Relaxed structures: I4/mcm CuAl2(110) on P6/mmm TaB2(0001)

3 cells of CuAl2(110) on 7 of TaB2(0001), with [1-1-3] along [5-4-10]; the film is strained by −1.7% and −3.7% in the plane and +2.2% along its normal. The learned potential PET-MAD placed the film on the substrate, for up to three pairs of terminations. DFT then relaxed up to 6 Å on each side of the interface, with the rest of the substrate held and the rest of the film rigid, and the same atoms of each slab alone.

The interface (36 Al, 56 B, 18 Cu and 28 Ta atoms), relaxed in r2SCAN+rVV10:
138
Lattice="-1.541 8.0072 0 -6.1639 -5.3381 0 0 0 38.4" pbc="T T F"
B -6.162 -3.561 6.795
B -6.163 -1.782 6.795
B -3.081 -1.782 6.795
B -4.621 -0.891 6.795
B -1.539 -0.892 6.795
B -4.622 0.887 6.795
B -1.54 0.887 6.795
B -6.162 1.777 6.795
B -3.08 1.778 6.795
B -6.163 3.556 6.795
B -3.081 3.556 6.795
B -4.621 4.447 6.795
B -1.539 4.447 6.795
B -1.54 6.225 6.795
Ta -4.623 -2.671 8.424
Ta -6.164 -0.002 8.424
Ta -3.082 -0.002 8.424
Ta -4.623 2.667 8.424
Ta -1.541 2.667 8.424
Ta -3.082 5.336 8.424
Ta -1.541 8.005 8.424
B -6.164 -3.559 10.059
B -6.165 -1.779 10.059
B -3.083 -1.78 10.059
B -4.623 -0.89 10.059
B -1.541 -0.89 10.059
B -4.624 0.89 10.059
B -1.542 0.89 10.059
B -6.164 1.779 10.059
B -3.082 1.779 10.059
B -6.165 3.559 10.059
B -3.083 3.559 10.059
B -4.623 4.448 10.059
B -1.541 4.448 10.059
B -1.542 6.228 10.059
Ta -4.623 -2.669 11.701
Ta -6.164 0 11.701
Ta -3.082 0 11.701
Ta 0 0 11.701
Ta -4.623 2.669 11.701
Ta -1.541 2.669 11.701
Ta -3.082 5.338 11.701
B -6.164 -3.559 13.356
B -6.164 -1.779 13.356
B -3.082 -1.779 13.356
B -4.623 -0.89 13.356
B -1.541 -0.89 13.356
B -4.623 0.89 13.356
B -1.541 0.89 13.356
B -6.164 1.779 13.356
B -3.082 1.779 13.356
B -6.164 3.559 13.356
B -3.082 3.559 13.356
B -4.623 4.448 13.356
B -1.541 4.448 13.356
B -1.541 6.228 13.356
Ta -4.625 -2.675 14.984
Ta -6.168 0.002 14.981
Ta -3.077 0.004 14.982
Ta -0.001 -0.001 14.988
Ta -4.626 2.667 14.981
Ta -1.538 2.668 14.982
Ta -3.08 5.343 14.982
B -3.072 -1.775 16.646
B -4.621 -0.884 16.641
B -4.63 0.898 16.649
B -3.079 3.555 16.645
B -6.167 -3.57 16.7
B -6.175 -1.787 16.656
B -1.525 -0.886 16.694
B -1.531 0.885 16.689
B -6.177 1.786 16.686
B -3.069 1.777 16.663
B -6.181 3.553 16.679
B -4.624 4.447 16.65
B -1.54 4.45 16.665
B -1.546 6.235 16.69
Ta -4.612 -2.642 18.194
Ta -6.15 -0.013 18.216
Ta -3.09 0.003 18.209
Ta -4.614 2.676 18.199
Ta -3.09 5.304 18.231
Ta -1.563 2.676 18.264
Ta -0.006 -0.004 18.38
Al -5.863 3.841 20.338
Al -6.115 -2.008 20.372
Al -2.777 -1.645 20.409
Al -4.853 1.083 20.378
Al -1.465 5.672 20.394
Al -2.009 1.042 20.478
Al -3.142 3.505 20.726
Al -7.665 2.598 21.793
Al -4.613 -0.859 22.344
Cu -3.724 1.415 22.547
Cu -5.369 -3.157 22.58
Cu -2.257 -0.475 22.601
Cu -5.303 3.108 22.567
Cu -0.82 3.962 22.6
Cu -2.308 5.726 22.637
Al -6.174 0.951 23.448
Al -1.47 1.729 23.435
Al -4.542 5.245 23.442
Al -5.597 -1.763 24.798
Al -3.562 -0.004 24.788
Al -4.064 2.677 24.77
Al -6.677 3.529 24.797
Al -2.052 4.413 24.788
Al -2.515 7.126 24.792
Al -6.133 0.891 26.143
Al -1.51 1.781 26.143
Al -4.592 5.34 26.143
Cu -5.363 -3.112 26.968
Cu -6.905 -1.334 26.966
Cu -2.282 -0.444 26.966
Cu -3.822 1.336 26.968
Cu -5.364 3.115 26.966
Cu -2.281 5.785 26.968
Al -4.593 -0.888 27.774
Al -7.675 2.671 27.774
Al -3.052 3.56 27.774
Al -6.659 -2.68 29.109
Al -7.145 0.015 29.107
Al -2.522 0.905 29.107
Al -5.118 1.768 29.109
Al -5.604 4.463 29.107
Al -3.577 6.217 29.109
Al -4.589 -0.886 30.476
Al -7.671 2.673 30.476
Al -3.048 3.563 30.476
Cu -6.901 -1.332 31.249
Cu -2.278 -0.443 31.249
Cu -5.36 3.116 31.249
Cu -5.36 -3.113 31.253
Cu -3.819 1.336 31.253
Cu -2.278 5.784 31.253
Al -6.131 0.894 31.764
Al -1.508 1.783 31.764
Al -4.59 5.342 31.764

The strained slab of I4/mcm CuAl2(110) alone (36 Al and 18 Cu atoms), relaxed in r2SCAN+rVV10:
54
Lattice="-1.541 8.0072 0 -6.1639 -5.3381 0 0 0 25.6" pbc="T T F"
Al -7.156 0.004 7.135
Al -2.533 0.894 7.135
Al -5.132 1.757 7.135
Al -0.509 2.646 7.135
Al -5.615 4.452 7.135
Al -3.591 6.205 7.135
Al -4.603 -0.899 8.278
Al -7.685 2.66 8.278
Al -3.062 3.549 8.278
Cu -5.374 -3.124 9.317
Cu -6.914 -1.344 9.329
Cu -2.292 -0.454 9.329
Cu -3.833 1.325 9.317
Cu -5.373 3.104 9.329
Cu -2.292 5.773 9.317
Al -6.144 0.88 10.04
Al -1.521 1.77 10.04
Al -4.603 5.329 10.04
Al -5.603 -1.751 11.483
Al -3.602 -0.048 11.483
Al -4.062 2.698 11.483
Al -6.684 3.51 11.483
Al -2.061 4.4 11.483
Al -2.521 7.146 11.483
Al -6.142 0.879 12.813
Al -1.519 1.769 12.813
Al -4.601 5.328 12.813
Cu -5.373 -3.124 13.638
Cu -6.914 -1.346 13.636
Cu -2.291 -0.456 13.636
Cu -3.832 1.324 13.638
Cu -5.373 3.103 13.636
Cu -2.291 5.773 13.638
Al -4.603 -0.9 14.444
Al -7.684 2.659 14.444
Al -3.062 3.549 14.444
Al -6.668 -2.692 15.779
Al -7.154 0.003 15.778
Al -2.531 0.893 15.778
Al -5.127 1.757 15.779
Al -5.613 4.452 15.778
Al -3.586 6.205 15.779
Al -4.598 -0.897 17.147
Al -7.681 2.662 17.147
Al -3.058 3.551 17.147
Cu -5.369 -3.124 17.923
Cu -6.91 -1.344 17.919
Cu -2.287 -0.454 17.919
Cu -3.828 1.324 17.923
Cu -5.369 3.104 17.919
Cu -2.287 5.773 17.923
Al -6.14 0.882 18.434
Al -1.517 1.772 18.434
Al -4.599 5.33 18.434

The interface (36 Al, 56 B, 18 Cu and 28 Ta atoms), relaxed in r2SCAN+rVV10:
138
Lattice="-1.541 8.0072 0 -6.1639 -5.3381 0 0 0 38.4" pbc="T T F"
B -6.162 -3.561 6.866
B -6.163 -1.782 6.865
B -3.081 -1.782 6.865
B -4.621 -0.891 6.866
B -1.539 -0.892 6.866
B -4.622 0.887 6.865
B -1.54 0.887 6.865
B -6.162 1.777 6.866
B -3.08 1.778 6.866
B -6.163 3.556 6.865
B -3.081 3.556 6.865
B -4.621 4.447 6.866
B -1.539 4.447 6.866
B -1.54 6.225 6.865
Ta -4.623 -2.671 8.494
Ta -6.164 -0.002 8.494
Ta -3.082 -0.002 8.494
Ta -4.623 2.667 8.494
Ta -1.541 2.667 8.494
Ta -3.082 5.336 8.494
Ta -1.541 8.005 8.494
B -6.164 -3.559 10.13
B -6.165 -1.779 10.13
B -3.083 -1.78 10.13
B -4.623 -0.89 10.13
B -1.541 -0.89 10.13
B -4.624 0.89 10.13
B -1.542 0.89 10.13
B -6.164 1.779 10.13
B -3.082 1.779 10.13
B -6.165 3.559 10.13
B -3.083 3.559 10.13
B -4.623 4.448 10.13
B -1.541 4.448 10.13
B -1.542 6.228 10.13
Ta -4.623 -2.669 11.772
Ta -6.164 0 11.772
Ta -3.082 0 11.772
Ta 0 0 11.772
Ta -4.623 2.669 11.772
Ta -1.541 2.669 11.772
Ta -3.082 5.338 11.772
B -6.164 -3.559 13.427
B -6.164 -1.779 13.427
B -3.082 -1.779 13.427
B -4.623 -0.89 13.427
B -1.541 -0.89 13.427
B -4.623 0.89 13.427
B -1.541 0.89 13.427
B -6.164 1.779 13.427
B -3.082 1.779 13.427
B -6.164 3.559 13.427
B -3.082 3.559 13.427
B -4.623 4.448 13.427
B -1.541 4.448 13.427
B -1.541 6.228 13.427
Ta -4.629 -2.661 15.053
Ta -6.159 -0.009 15.07
Ta -3.087 0.009 15.07
Ta -0.004 -0.003 15.052
Ta -4.617 2.66 15.053
Ta -1.541 2.669 15.065
Ta -3.078 5.341 15.052
B -6.181 -3.548 16.736
B -3.086 -1.76 16.714
B -1.539 -0.877 16.731
B -6.16 1.76 16.714
B -3.065 3.548 16.736
B -6.173 3.559 16.678
B -4.614 4.447 16.678
B -1.543 6.215 16.731
B -6.171 -1.783 16.768
B -4.623 -0.882 16.776
B -4.623 0.882 16.776
B -1.557 0.905 16.775
B -3.075 1.782 16.768
B -1.525 4.433 16.774
Ta -4.58 -2.708 18.23
Ta -7.663 2.663 18.216
Ta -4.666 2.707 18.23
Ta -3.124 5.343 18.216
Ta -6.163 0.006 18.379
Ta -3.083 -0.007 18.379
Ta -1.541 2.669 18.44
Al -5.667 -2.046 20.441
Al -3.58 2.043 20.442
Al -2.312 6.672 20.359
Cu -3.137 -1.851 20.512
Cu -6.11 1.85 20.512
Cu -6.237 -4.371 20.668
Cu -3.011 4.368 20.667
Cu -4.624 -0.001 20.836
Cu -1.542 2.668 21.287
Al -5.394 4.003 21.394
Al -6.941 -0.287 21.809
Al -2.306 0.285 21.81
Al -7.437 2.242 22.907
Al -3.351 5.761 22.906
Al -4.346 -1.329 23.029
Al -4.901 1.324 23.029
Al -6.32 -3.07 23.144
Al -2.927 3.065 23.144
Al -5.394 4.001 24.267
Al -6.919 -0.419 24.457
Al -2.328 0.414 24.458
Cu -6.16 -4.463 25.188
Cu -3.091 -1.802 25.211
Cu -6.155 1.797 25.212
Cu -1.541 2.667 25.242
Cu -3.086 4.457 25.188
Cu -4.623 -0.003 25.256
Al -5.394 -2.227 26.071
Al -3.853 2.221 26.071
Al -2.312 6.67 26.071
Al -3.308 -0.421 27.391
Al -5.932 0.421 27.391
Al -1.309 1.31 27.391
Al -6.39 3.137 27.391
Al -1.767 4.027 27.391
Al -4.391 4.869 27.391
Al -5.395 -2.229 28.772
Al -3.854 2.219 28.772
Al -2.313 6.668 28.772
Cu -6.166 -4.455 29.529
Cu -3.085 -1.785 29.531
Cu -4.625 -0.006 29.529
Cu -6.167 1.774 29.531
Cu -1.544 2.664 29.531
Cu -3.084 4.442 29.529
Al -6.938 -0.452 30.507
Al -2.315 0.438 30.507
Al -5.397 3.997 30.507
Al -6.424 -3.115 31.717
Al -4.382 -1.347 31.713
Al -4.883 1.334 31.717
Al -7.464 2.212 31.713
Al -2.841 3.101 31.713
Al -3.342 5.782 31.717

The strained slab of I4/mcm CuAl2(110) alone (36 Al and 18 Cu atoms), relaxed in r2SCAN+rVV10:
54
Lattice="-1.541 8.0072 0 -6.1639 -5.3381 0 0 0 25.6" pbc="T T F"
Al -5.39 -2.228 6.963
Al -3.849 2.22 6.963
Al -2.308 6.669 6.962
Cu -6.16 -4.452 7.587
Cu -3.078 -1.783 7.586
Cu -4.619 -0.004 7.587
Cu -6.16 1.776 7.586
Cu -1.537 2.665 7.586
Cu -3.078 4.445 7.587
Al -6.931 -0.448 8.404
Al -2.308 0.441 8.405
Al -5.39 4 8.405
Al -6.393 -3.103 9.748
Al -4.386 -1.353 9.748
Al -4.852 1.346 9.748
Al -7.468 2.206 9.748
Al -2.845 3.096 9.748
Al -3.311 5.794 9.748
Al -6.93 -0.449 11.122
Al -2.307 0.441 11.122
Al -5.389 4 11.122
Cu -6.16 -4.452 11.937
Cu -3.078 -1.783 11.935
Cu -4.619 -0.004 11.937
Cu -6.16 1.776 11.935
Cu -1.537 2.665 11.935
Cu -3.078 4.444 11.937
Al -5.389 -2.228 12.786
Al -3.848 2.22 12.786
Al -2.307 6.669 12.786
Al -3.304 -0.423 14.106
Al -5.928 0.419 14.106
Al -1.305 1.309 14.106
Al -6.386 3.136 14.106
Al -1.763 4.026 14.106
Al -4.387 4.868 14.106
Al -5.391 -2.23 15.487
Al -3.85 2.218 15.487
Al -2.308 6.666 15.487
Cu -6.161 -4.456 16.244
Cu -3.08 -1.786 16.246
Cu -4.62 -0.007 16.244
Cu -6.162 1.773 16.246
Cu -1.539 2.663 16.246
Cu -3.079 4.441 16.244
Al -6.934 -0.453 17.221
Al -2.311 0.437 17.221
Al -5.393 3.996 17.221
Al -6.42 -3.116 18.432
Al -4.378 -1.348 18.428
Al -4.879 1.332 18.432
Al -7.46 2.21 18.428
Al -2.837 3.1 18.428
Al -3.338 5.781 18.432
